Relaxed structures from a DFT study of interstitial B in SiC (P63mc); 4H polytype

They can include metastable forms, forms that only their symmetry keeps from distorting, and reference structures, such as a clean host or a free molecule. Many lattices were held, and may come from another functional. Learned potentials proposed many of the starting structures, and made any amorphous part.

A supercell with the defect (1 B, 80 C and 80 Si atoms, charge +3), relaxed in r2SCAN:
161
Lattice="-6.1558 10.6622 0 7.6948 -2.6655 -10.0772 -12.3116 -5.3311 0" pbc="T T T"
Si 1.545 -2.663 -10.073
Si -6.175 -0.011 -10.059
Si -3.077 -0.004 -10.058
Si 0.019 -0.01 -10.058
Si -4.62 2.668 -10.058
Si -1.535 2.668 -10.057
Si -3.077 5.352 -10.058
C -6.152 -5.331 -8.162
C -3.08 -5.332 -8.164
C -7.699 -2.663 -8.191
C -4.615 -2.657 -8.195
C -1.54 -2.661 -8.196
C 1.538 -2.665 -8.188
C 4.613 -2.666 -8.19
C -9.235 -0.002 -8.191
C -6.158 0 -8.182
C -3.078 0.002 -8.185
C 0.001 0.001 -8.182
C 3.075 0.001 -8.189
C -10.772 2.668 -8.164
C -7.688 2.664 -8.195
C -4.616 2.666 -8.185
C -1.539 2.666 -8.184
C 1.534 2.666 -8.193
C -6.154 5.329 -8.196
C -3.078 5.333 -8.182
C -0.003 5.326 -8.194
Si -4.618 -6.22 -7.59
Si 0 -3.552 -7.565
Si -6.159 -3.536 -7.577
Si -3.077 -3.537 -7.576
Si -7.698 -0.889 -7.559
Si -4.617 -0.883 -7.556
Si -1.537 -0.885 -7.556
Si 1.537 -0.89 -7.556
Si 4.601 -0.894 -7.574
Si -9.221 1.767 -7.576
Si -6.152 1.776 -7.556
Si -3.077 1.779 -7.551
Si 0.001 1.777 -7.553
Si 3.073 1.778 -7.563
Si -7.68 4.436 -7.576
Si -4.616 4.444 -7.556
Si -1.542 4.442 -7.555
Si 1.536 4.439 -7.563
Si -3.084 7.109 -7.556
Si -0.015 7.098 -7.576
C -7.715 -6.228 -5.672
C -9.236 -3.553 -5.665
C -6.157 -3.531 -5.674
C -3.078 -3.531 -5.675
C -10.775 -0.889 -5.665
C -7.694 -0.886 -5.664
C -4.616 -0.884 -5.662
C -1.54 -0.884 -5.662
C 1.533 -0.89 -5.662
C -12.331 1.764 -5.674
C -9.217 1.766 -5.674
C -6.154 1.778 -5.662
C -3.078 1.778 -5.661
C -0.002 1.778 -5.661
C -7.677 4.433 -5.676
C -4.616 4.442 -5.664
C -1.544 4.441 -5.662
C -6.16 7.108 -5.668
C -3.083 7.107 -5.661
C -10.774 4.443 -5.524
Si -6.245 -5.279 -5.125
Si -10.775 2.564 -5.125
Si -9.146 5.383 -5.125
Si -7.71 -2.653 -5.048
Si -4.616 -2.647 -5.044
Si -1.526 -2.65 -5.046
Si -9.232 -0.017 -5.048
Si -6.154 0.003 -5.04
Si -3.074 0.006 -5.037
Si -0.001 0.004 -5.038
Si 3.056 0.005 -5.047
Si -7.68 2.659 -5.044
Si -4.611 2.666 -5.037
Si -1.539 2.665 -5.036
Si 1.534 2.664 -5.041
Si -6.139 5.336 -5.048
Si -3.08 5.329 -5.039
Si -0.008 5.311 -5.046
Si -4.621 7.998 -5.041
Si -1.555 7.988 -5.045
B -10.773 4.443 -3.78
C -9.214 -5.34 -3.156
C -10.77 -2.666 -3.15
C -7.681 -2.674 -3.156
C -4.616 -2.645 -3.154
C -12.31 0.022 -3.155
C -9.234 0.015 -3.156
C -6.152 0.002 -3.152
C -13.872 2.654 -3.154
C -7.678 2.655 -3.154
C -10.773 2.798 -3.202
C -12.198 5.266 -3.201
C -9.351 5.264 -3.202
C -6.18 5.321 -3.159
C -7.713 7.982 -3.156
C -4.628 7.992 -3.151
C -3.071 0.007 -3.149
C 0.004 -0.005 -3.148
C -4.612 2.665 -3.149
C -1.533 2.673 -3.147
C -3.09 5.326 -3.15
Si -10.771 -4.442 -2.515
Si -7.713 -4.433 -2.516
Si -12.307 -1.777 -2.515
Si -9.24 -1.783 -2.513
Si -6.157 -1.76 -2.512
Si -3.072 -1.757 -2.512
Si -13.87 0.874 -2.512
Si -10.773 0.867 -2.515
Si -7.681 0.877 -2.512
Si -4.61 0.891 -2.515
Si -1.531 0.895 -2.514
Si -15.411 3.546 -2.513
Si -6.136 3.548 -2.512
Si -3.074 3.55 -2.513
Si -7.677 6.229 -2.515
Si -4.625 6.219 -2.516
Si -6.158 8.883 -2.513
Si -12.403 3.502 -2.446
Si -9.145 3.503 -2.446
Si -10.772 6.322 -2.445
C -10.768 -4.443 -0.619
C -12.307 -1.773 -0.619
C -9.233 -1.777 -0.62
C -6.153 -1.774 -0.624
C -13.856 0.888 -0.624
C -10.771 0.906 -0.641
C -7.691 0.889 -0.624
C -4.615 0.889 -0.624
C -1.534 0.891 -0.617
C -15.393 3.549 -0.624
C -12.316 3.551 -0.603
C -9.23 3.552 -0.604
C -6.154 3.551 -0.624
C -3.074 3.552 -0.616
C -13.836 6.212 -0.641
C -10.772 6.224 -0.603
C -7.71 6.211 -0.641
C -4.624 6.216 -0.626
C -9.235 8.888 -0.623
C -6.16 8.885 -0.618
Si -13.847 -2.666 0
Si -10.774 -2.667 0
Si -7.688 -2.661 -0.004
Si -12.318 0.004 -0.007
Si -9.226 0.003 -0.004
Si -3.079 0.005 -0.002
Si 0 0.003 -0.001
Si -4.614 2.663 0.001
Si -15.389 5.323 -0.006
Si -6.156 5.324 -0.001
Si -3.086 5.328 -0.001
Si -7.701 7.999 -0.003
Si -4.623 7.99 0
